Relaxed structures from a DFT study of SiMe2(NMe2)2 adsorbed on bare TiN(100)

They can include metastable forms and reference structures, such as a clean host or a free molecule. Learned potentials proposed many of the starting structures, and made any amorphous part.

A slab (C6H18N54SiTi52), relaxed in r2SCAN+rVV10 with the first 52 atoms held:
131
Lattice="10.77 0 0 0 10.77 0 0 0 27" pbc="T T F"
N 0 0 5
Ti 2.071 0.414 5
N 4.142 0.828 5
Ti 6.213 1.243 5
N 8.285 1.657 5
Ti 10.356 2.071 5
N 1.657 2.485 5
Ti 3.728 2.9 5
N 5.799 3.314 5
Ti 7.87 3.728 5
N 9.941 4.142 5
Ti 1.243 4.557 5
N 3.314 4.971 5
Ti 5.385 5.385 5
N 7.456 5.799 5
Ti 9.527 6.213 5
N 0.828 6.628 5
Ti 2.9 7.042 5
N 4.971 7.456 5
Ti 7.042 7.87 5
N 9.113 8.285 5
Ti 0.414 8.699 5
N 2.485 9.113 5
Ti 4.557 9.527 5
N 6.628 9.941 5
Ti 8.699 10.356 5
Ti 0 0 7.112
N 2.071 0.414 7.112
Ti 4.142 0.828 7.112
N 6.213 1.243 7.112
Ti 8.285 1.657 7.112
N 10.356 2.071 7.112
Ti 1.657 2.485 7.112
N 3.728 2.9 7.112
Ti 5.799 3.314 7.112
N 7.87 3.728 7.112
Ti 9.941 4.142 7.112
N 1.243 4.557 7.112
Ti 3.314 4.971 7.112
N 5.385 5.385 7.112
Ti 7.456 5.799 7.112
N 9.527 6.213 7.112
Ti 0.828 6.628 7.112
N 2.9 7.042 7.112
Ti 4.971 7.456 7.112
N 7.042 7.87 7.112
Ti 9.113 8.285 7.112
N 0.414 8.699 7.112
Ti 2.485 9.113 7.112
N 4.557 9.527 7.112
Ti 6.628 9.941 7.112
N 8.699 10.356 7.112
Ti 2.072 0.413 9.218
N 4.144 0.827 9.235
Ti 6.218 1.227 9.229
N 8.285 1.653 9.233
Ti 10.355 2.066 9.222
N 1.656 2.484 9.237
Ti 3.727 2.9 9.219
N 5.8 3.311 9.236
Ti 7.87 3.728 9.218
N 9.94 4.144 9.237
Ti 1.241 4.554 9.218
N 3.314 4.971 9.236
Ti 5.385 5.389 9.217
N 7.456 5.804 9.235
Ti 9.523 6.229 9.229
N 0.826 6.628 9.235
Ti 2.897 7.041 9.218
N 4.975 7.459 9.235
Ti 7.056 7.891 9.247
Ti 0.394 8.696 9.227
N 2.486 9.112 9.236
Ti 4.577 9.53 9.227
Ti 8.687 10.339 9.242
N 10.766 10.768 9.233
N 9.112 8.286 9.253
N 6.63 9.942 9.253
Ti 0.008 0.004 11.219
Ti 4.134 0.828 11.22
Ti 8.286 1.667 11.219
Ti 1.655 2.486 11.228
Ti 5.796 3.319 11.221
Ti 9.941 4.138 11.223
Ti 3.314 4.971 11.227
Ti 7.456 5.79 11.218
Ti 0.832 6.623 11.22
Ti 4.964 7.453 11.218
Ti 2.488 9.111 11.216
Ti 9.111 8.288 11.328
Ti 6.632 9.943 11.328
N 2.073 0.412 11.39
N 6.204 1.254 11.364
N 10.358 2.073 11.391
N 3.726 2.901 11.385
N 7.868 3.728 11.392
N 1.243 4.555 11.386
N 5.382 5.384 11.384
N 9.529 6.203 11.368
N 2.899 7.04 11.388
N 7.037 7.862 11.388
N 0.425 8.695 11.365
N 4.548 9.524 11.369
N 8.708 10.37 11.375
H 6.287 6.783 13.604
H 6.705 1.411 13.738
H 8.322 0.706 13.807
N 9.186 8.4 13.834
H 0.375 9.152 13.751
N 6.718 10.084 13.828
H 9.901 10.402 13.845
H 4.817 0.211 13.895
H 10.707 6.947 13.903
H 9.082 6.28 13.967
H 4.778 9.224 13.971
C 7.305 0.622 14.193
C 10.193 9.418 14.212
C 9.705 7.1 14.316
C 5.32 10.103 14.313
C 6.539 7.174 14.591
Si 7.587 8.71 14.574
H 7.057 6.386 15.144
H 5.607 7.369 15.127
H 7.325 0.777 15.278
H 10.332 9.473 15.299
H 9.791 7.07 15.411
H 5.262 10.179 15.408
C 7.872 9.135 16.383
H 8.48 10.025 16.55
H 8.364 8.301 16.891
H 6.915 9.291 16.887

A slab (C6H18N54SiTi52), relaxed in r2SCAN+rVV10 with the first 52 atoms held:
131
Lattice="10.77 0 0 0 10.77 0 0 0 27" pbc="T T F"
N 0 0 5
Ti 2.071 0.414 5
N 4.142 0.828 5
Ti 6.213 1.243 5
N 8.285 1.657 5
Ti 10.356 2.071 5
N 1.657 2.485 5
Ti 3.728 2.9 5
N 5.799 3.314 5
Ti 7.87 3.728 5
N 9.941 4.142 5
Ti 1.243 4.557 5
N 3.314 4.971 5
Ti 5.385 5.385 5
N 7.456 5.799 5
Ti 9.527 6.213 5
N 0.828 6.628 5
Ti 2.9 7.042 5
N 4.971 7.456 5
Ti 7.042 7.87 5
N 9.113 8.285 5
Ti 0.414 8.699 5
N 2.485 9.113 5
Ti 4.557 9.527 5
N 6.628 9.941 5
Ti 8.699 10.356 5
Ti 0 0 7.112
N 2.071 0.414 7.112
Ti 4.142 0.828 7.112
N 6.213 1.243 7.112
Ti 8.285 1.657 7.112
N 10.356 2.071 7.112
Ti 1.657 2.485 7.112
N 3.728 2.9 7.112
Ti 5.799 3.314 7.112
N 7.87 3.728 7.112
Ti 9.941 4.142 7.112
N 1.243 4.557 7.112
Ti 3.314 4.971 7.112
N 5.385 5.385 7.112
Ti 7.456 5.799 7.112
N 9.527 6.213 7.112
Ti 0.828 6.628 7.112
N 2.9 7.042 7.112
Ti 4.971 7.456 7.112
N 7.042 7.87 7.112
Ti 9.113 8.285 7.112
N 0.414 8.699 7.112
Ti 2.485 9.113 7.112
N 4.557 9.527 7.112
Ti 6.628 9.941 7.112
N 8.699 10.356 7.112
Ti 2.054 0.426 9.243
N 4.138 0.827 9.231
Ti 6.212 1.243 9.218
N 8.289 1.657 9.233
Ti 10.377 2.057 9.245
Ti 3.712 2.895 9.228
N 5.796 3.313 9.236
Ti 7.875 3.729 9.215
N 9.945 4.138 9.235
Ti 1.245 4.536 9.23
N 3.312 4.969 9.235
Ti 5.385 5.386 9.22
N 7.456 5.799 9.236
Ti 9.527 6.214 9.219
N 0.827 6.627 9.238
Ti 2.897 7.04 9.217
N 4.968 7.457 9.237
Ti 7.039 7.872 9.218
N 9.113 8.286 9.236
Ti 0.411 8.718 9.228
N 2.482 9.116 9.234
Ti 4.551 9.528 9.222
N 6.629 9.943 9.237
Ti 8.714 10.359 9.228
N 0 0.001 9.254
N 1.658 2.483 9.25
Ti 4.153 0.825 11.218
Ti 8.275 1.659 11.214
Ti 5.804 3.316 11.22
Ti 9.935 4.143 11.221
Ti 3.313 4.979 11.221
Ti 7.456 5.798 11.227
Ti 0.826 6.624 11.22
Ti 4.971 7.458 11.228
Ti 9.108 8.279 11.221
Ti 2.487 9.104 11.219
Ti 6.624 9.942 11.223
Ti 10.767 0.004 11.329
Ti 1.664 2.482 11.324
N 2.083 0.404 11.371
N 6.214 1.245 11.393
N 10.347 2.075 11.388
N 3.74 2.908 11.361
N 7.869 3.73 11.378
N 1.24 4.563 11.377
N 5.386 5.387 11.385
N 9.524 6.213 11.39
N 2.898 7.04 11.39
N 7.04 7.87 11.386
N 0.41 8.688 11.372
N 4.557 9.525 11.391
N 8.688 10.354 11.367
H 3.127 0.673 13.699
H 3.956 2.234 13.73
H 8.876 2.347 13.834
N 1.863 2.375 13.798
H 0.708 8.768 13.84
N 0.057 10.764 13.836
H 9.966 3.71 13.927
H 2.927 4.184 13.862
H 9.297 9.32 13.924
H 2.02 9.943 13.858
H 8.71 0.201 14.009
H 1.184 4.385 14.015
C 3.117 1.669 14.141
C 2.022 3.757 14.307
C 1.027 9.726 14.252
C 9.509 10.31 14.338
C 9.712 2.758 14.402
Si 0.414 1.613 14.515
H 3.259 1.578 15.225
H 1.091 9.639 15.344
H 9.346 2.99 15.406
H 2.15 3.781 15.398
H 9.495 10.225 15.434
C 0.752 1.383 16.351
H 1.613 0.757 16.582
H 10.651 0.939 16.84
H 0.913 2.356 16.823

A slab (C6H18N54SiTi52), relaxed in r2SCAN+rVV10 with the first 52 atoms held:
131
Lattice="10.77 0 0 0 10.77 0 0 0 27" pbc="T T F"
N 0 0 5
Ti 2.071 0.414 5
N 4.142 0.828 5
Ti 6.213 1.243 5
N 8.285 1.657 5
Ti 10.356 2.071 5
N 1.657 2.485 5
Ti 3.728 2.9 5
N 5.799 3.314 5
Ti 7.87 3.728 5
N 9.941 4.142 5
Ti 1.243 4.557 5
N 3.314 4.971 5
Ti 5.385 5.385 5
N 7.456 5.799 5
Ti 9.527 6.213 5
N 0.828 6.628 5
Ti 2.9 7.042 5
N 4.971 7.456 5
Ti 7.042 7.87 5
N 9.113 8.285 5
Ti 0.414 8.699 5
N 2.485 9.113 5
Ti 4.557 9.527 5
N 6.628 9.941 5
Ti 8.699 10.356 5
Ti 0 0 7.112
N 2.071 0.414 7.112
Ti 4.142 0.828 7.112
N 6.213 1.243 7.112
Ti 8.285 1.657 7.112
N 10.356 2.071 7.112
Ti 1.657 2.485 7.112
N 3.728 2.9 7.112
Ti 5.799 3.314 7.112
N 7.87 3.728 7.112
Ti 9.941 4.142 7.112
N 1.243 4.557 7.112
Ti 3.314 4.971 7.112
N 5.385 5.385 7.112
Ti 7.456 5.799 7.112
N 9.527 6.213 7.112
Ti 0.828 6.628 7.112
N 2.9 7.042 7.112
Ti 4.971 7.456 7.112
N 7.042 7.87 7.112
Ti 9.113 8.285 7.112
N 0.414 8.699 7.112
Ti 2.485 9.113 7.112
N 4.557 9.527 7.112
Ti 6.628 9.941 7.112
N 8.699 10.356 7.112
Ti 2.067 0.412 9.224
N 4.142 0.828 9.239
Ti 6.215 1.239 9.221
N 8.286 1.654 9.231
Ti 10.358 2.062 9.219
N 1.657 2.485 9.237
Ti 3.729 2.9 9.22
N 5.799 3.314 9.238
Ti 7.869 3.734 9.22
N 9.941 4.144 9.234
Ti 1.243 4.558 9.22
N 3.314 4.972 9.238
Ti 5.385 5.388 9.221
N 7.456 5.802 9.231
Ti 9.524 6.229 9.224
N 0.827 6.63 9.235
Ti 2.897 7.043 9.219
N 4.973 7.458 9.239
Ti 7.056 7.875 9.236
Ti 0.398 8.7 9.239
N 2.483 9.113 9.24
Ti 4.562 9.528 9.223
N 6.63 9.941 9.239
Ti 8.703 10.339 9.24
N 10.769 10.766 9.236
N 9.113 8.284 9.26
Ti 0.001 0.002 11.241
Ti 4.142 0.828 11.23
Ti 8.281 1.671 11.212
Ti 1.658 2.488 11.226
Ti 5.799 3.314 11.228
Ti 9.945 4.136 11.215
Ti 3.315 4.972 11.229
Ti 7.451 5.794 11.224
Ti 0.835 6.628 11.225
Ti 4.965 7.456 11.225
Ti 2.49 9.113 11.228
Ti 6.627 9.946 11.241
N 9.533 6.201 11.34
Ti 9.11 8.27 11.329
N 2.076 0.418 11.384
N 6.213 1.249 11.382
N 10.356 2.075 11.373
N 3.728 2.901 11.383
N 7.872 3.728 11.386
N 1.243 4.555 11.387
N 5.382 5.385 11.387
N 2.901 7.042 11.387
N 7.033 7.867 11.376
N 0.421 8.697 11.388
N 4.555 9.528 11.389
N 8.697 10.363 11.377
H 8.401 5.838 13.489
H 9.589 0.608 13.555
H 7.44 10.754 13.614
H 0.527 0.083 13.657
H 10.636 6.367 13.661
H 7.121 7.007 13.917
H 6.495 9.287 13.928
N 9.097 7.773 13.954
H 0.425 8.022 14.012
C 8.135 6.675 14.149
C 10.412 0.41 14.241
C 10.448 7.268 14.259
C 7.188 10.009 14.374
H 10.693 1.364 14.706
Si 8.693 9.142 15.041
H 8.155 6.28 15.173
N 10.03 10.201 15.23
H 6.651 10.525 15.174
H 10.562 6.978 15.315
H 1.236 9.593 15.707
C 0.32 9.965 16.191
H 0.58 0.126 16.71
H 7.294 7.998 16.731
C 8.286 8.453 16.736
H 0.017 9.236 16.941
H 8.988 7.697 17.093
H 8.27 9.266 17.466

A slab (C6H18N54SiTi52), relaxed in rev-vdW-DF2 with the first 52 atoms held:
131
Lattice="10.7851 0 0 0 10.7851 0 0 0 27.0378" pbc="T T F"
N 0 0 5.007
Ti 2.074 0.415 5.007
N 4.148 0.829 5.007
Ti 6.222 1.245 5.007
N 8.297 1.659 5.007
Ti 10.37 2.074 5.007
N 1.659 2.489 5.007
Ti 3.733 2.904 5.007
N 5.807 3.319 5.007
Ti 7.881 3.733 5.007
N 9.955 4.148 5.007
Ti 1.245 4.563 5.007
N 3.319 4.978 5.007
Ti 5.393 5.393 5.007
N 7.466 5.807 5.007
Ti 9.54 6.222 5.007
N 0.829 6.637 5.007
Ti 2.904 7.052 5.007
N 4.978 7.466 5.007
Ti 7.052 7.881 5.007
N 9.126 8.297 5.007
Ti 0.415 8.711 5.007
N 2.489 9.126 5.007
Ti 4.563 9.54 5.007
N 6.637 9.955 5.007
Ti 8.711 10.37 5.007
Ti 0 0 7.122
N 2.074 0.415 7.122
Ti 4.148 0.829 7.122
N 6.222 1.245 7.122
Ti 8.297 1.659 7.122
N 10.37 2.074 7.122
Ti 1.659 2.489 7.122
N 3.733 2.904 7.122
Ti 5.807 3.319 7.122
N 7.881 3.733 7.122
Ti 9.955 4.148 7.122
N 1.245 4.563 7.122
Ti 3.319 4.978 7.122
N 5.393 5.393 7.122
Ti 7.466 5.807 7.122
N 9.54 6.222 7.122
Ti 0.829 6.637 7.122
N 2.904 7.052 7.122
Ti 4.978 7.466 7.122
N 7.052 7.881 7.122
Ti 9.126 8.297 7.122
N 0.415 8.711 7.122
Ti 2.489 9.126 7.122
N 4.563 9.54 7.122
Ti 6.637 9.955 7.122
N 8.711 10.37 7.122
Ti 2.075 0.413 9.227
N 4.149 0.829 9.248
Ti 6.226 1.228 9.239
N 8.297 1.655 9.246
Ti 10.37 2.07 9.23
Ti 3.732 2.904 9.228
N 5.808 3.316 9.249
Ti 7.881 3.733 9.227
Ti 1.243 4.561 9.227
N 3.318 4.978 9.25
Ti 5.393 5.396 9.227
N 7.466 5.812 9.248
Ti 9.536 6.238 9.239
N 0.827 6.637 9.248
Ti 2.901 7.051 9.227
N 4.981 7.469 9.247
Ti 0.395 8.708 9.237
N 2.489 9.125 9.249
Ti 4.583 9.544 9.236
N 10.781 10.783 9.246
N 1.658 2.487 9.25
N 9.954 4.15 9.25
Ti 7.066 7.902 9.257
N 9.124 8.297 9.266
N 6.639 9.956 9.266
Ti 8.698 10.352 9.254
Ti 0.008 0.005 11.233
Ti 4.14 0.83 11.235
Ti 8.297 1.669 11.233
Ti 1.657 2.49 11.243
Ti 5.804 3.323 11.236
Ti 9.955 4.144 11.238
Ti 3.318 4.977 11.242
Ti 7.465 5.798 11.233
Ti 0.834 6.632 11.235
Ti 4.97 7.463 11.231
Ti 2.491 9.124 11.231
Ti 9.124 8.3 11.343
Ti 6.64 9.955 11.342
N 2.075 0.413 11.403
N 6.213 1.254 11.382
N 10.372 2.076 11.403
N 3.731 2.904 11.399
N 7.879 3.733 11.405
N 1.244 4.562 11.399
N 5.389 5.391 11.398
N 9.542 6.212 11.385
N 2.903 7.05 11.402
N 7.047 7.872 11.404
N 0.425 8.708 11.381
N 4.555 9.537 11.385
N 8.719 10.384 11.394
H 6.269 6.79 13.614
H 6.676 1.405 13.784
H 0.384 9.184 13.782
H 4.786 0.176 13.922
H 8.311 0.709 13.851
H 10.756 6.969 13.933
N 9.208 8.41 13.871
N 6.71 10.082 13.869
H 9.902 10.43 13.866
H 9.128 6.276 14.003
H 4.77 9.191 14.008
C 7.287 0.613 14.239
C 10.206 9.444 14.243
C 5.304 10.086 14.348
C 9.746 7.111 14.351
C 6.55 7.15 14.615
Si 7.593 8.701 14.616
H 7.087 6.338 15.129
H 5.625 7.328 15.186
H 7.306 0.768 15.334
H 10.348 9.512 15.338
H 9.838 7.079 15.455
H 5.239 10.168 15.452
C 7.87 9.118 16.438
H 8.49 10.007 16.614
H 8.352 8.27 16.949
H 6.903 9.283 16.939

A slab (C6H18N54SiTi52), relaxed in vdW-DF2 with the first 52 atoms held:
131
Lattice="11.0371 0 0 0 11.0371 0 0 0 27.6696" pbc="T T F"
N 0 0 5.124
Ti 2.122 0.424 5.124
N 4.245 0.849 5.124
Ti 6.367 1.274 5.124
N 8.491 1.698 5.124
Ti 10.613 2.122 5.124
N 1.698 2.547 5.124
Ti 3.821 2.972 5.124
N 5.943 3.396 5.124
Ti 8.065 3.821 5.124
N 10.188 4.245 5.124
Ti 1.274 4.67 5.124
N 3.396 5.094 5.124
Ti 5.519 5.519 5.124
N 7.641 5.943 5.124
Ti 9.763 6.367 5.124
N 0.849 6.792 5.124
Ti 2.972 7.217 5.124
N 5.094 7.641 5.124
Ti 7.217 8.065 5.124
N 9.339 8.491 5.124
Ti 0.424 8.915 5.124
N 2.547 9.339 5.124
Ti 4.67 9.763 5.124
N 6.792 10.188 5.124
Ti 8.915 10.613 5.124
Ti 0 0 7.288
N 2.122 0.424 7.288
Ti 4.245 0.849 7.288
N 6.367 1.274 7.288
Ti 8.491 1.698 7.288
N 10.613 2.122 7.288
Ti 1.698 2.547 7.288
N 3.821 2.972 7.288
Ti 5.943 3.396 7.288
N 8.065 3.821 7.288
Ti 10.188 4.245 7.288
N 1.274 4.67 7.288
Ti 3.396 5.094 7.288
N 5.519 5.519 7.288
Ti 7.641 5.943 7.288
N 9.763 6.367 7.288
Ti 0.849 6.792 7.288
N 2.972 7.217 7.288
Ti 5.094 7.641 7.288
N 7.217 8.065 7.288
Ti 9.339 8.491 7.288
N 0.424 8.915 7.288
Ti 2.547 9.339 7.288
N 4.67 9.763 7.288
Ti 6.792 10.188 7.288
N 8.915 10.613 7.288
Ti 2.126 0.423 9.442
Ti 10.613 2.118 9.445
Ti 3.82 2.972 9.445
Ti 8.065 3.82 9.441
Ti 1.272 4.668 9.444
Ti 5.518 5.522 9.442
Ti 2.967 7.216 9.442
N 4.247 0.848 9.475
Ti 6.372 1.254 9.461
N 8.491 1.694 9.472
N 1.697 2.546 9.477
N 5.944 3.393 9.477
N 10.186 4.247 9.477
N 3.396 5.095 9.476
N 7.64 5.947 9.474
Ti 9.759 6.387 9.461
N 0.847 6.793 9.475
N 5.097 7.644 9.474
Ti 7.234 8.089 9.479
N 9.337 8.491 9.492
Ti 0.4 8.911 9.459
N 2.547 9.339 9.477
Ti 4.694 9.767 9.458
N 6.795 10.188 9.492
Ti 8.899 10.591 9.477
N 11.034 11.035 9.473
Ti 0.01 0.009 11.5
Ti 4.234 0.851 11.505
Ti 8.495 1.71 11.5
Ti 1.696 2.55 11.513
Ti 5.941 3.398 11.506
Ti 10.188 4.243 11.508
Ti 3.398 5.092 11.512
Ti 7.639 5.931 11.5
Ti 0.857 6.786 11.505
Ti 5.084 7.635 11.499
Ti 2.548 9.337 11.502
N 6.361 1.284 11.644
N 9.765 6.357 11.645
Ti 9.336 8.493 11.613
N 0.436 8.913 11.645
N 4.66 9.76 11.646
Ti 6.796 10.186 11.613
N 2.124 0.424 11.656
N 10.615 2.125 11.656
N 3.819 2.972 11.652
N 8.064 3.82 11.658
N 1.274 4.669 11.653
N 5.516 5.516 11.652
N 2.971 7.214 11.655
N 7.21 8.054 11.659
N 8.924 10.628 11.653
H 6.471 6.993 14.039
H 6.861 1.362 14.183
H 0.316 9.361 14.193
H 4.943 0.122 14.314
H 8.479 0.668 14.306
H 10.911 7.117 14.318
N 9.38 8.591 14.325
N 6.879 10.282 14.322
H 10.111 10.605 14.328
H 9.287 6.449 14.415
H 4.923 9.403 14.422
C 7.455 0.588 14.67
C 10.415 9.622 14.682
C 9.924 7.258 14.763
C 5.44 10.296 14.764
C 6.708 7.337 15.046
Si 7.764 8.897 15.086
H 7.219 6.524 15.568
H 5.766 7.51 15.575
H 7.449 0.774 15.752
H 10.589 9.675 15.765
H 10.038 7.196 15.855
H 5.343 10.386 15.856
C 8.039 9.306 16.924
H 8.642 10.2 17.095
H 8.537 8.472 17.427
H 7.079 9.456 17.427
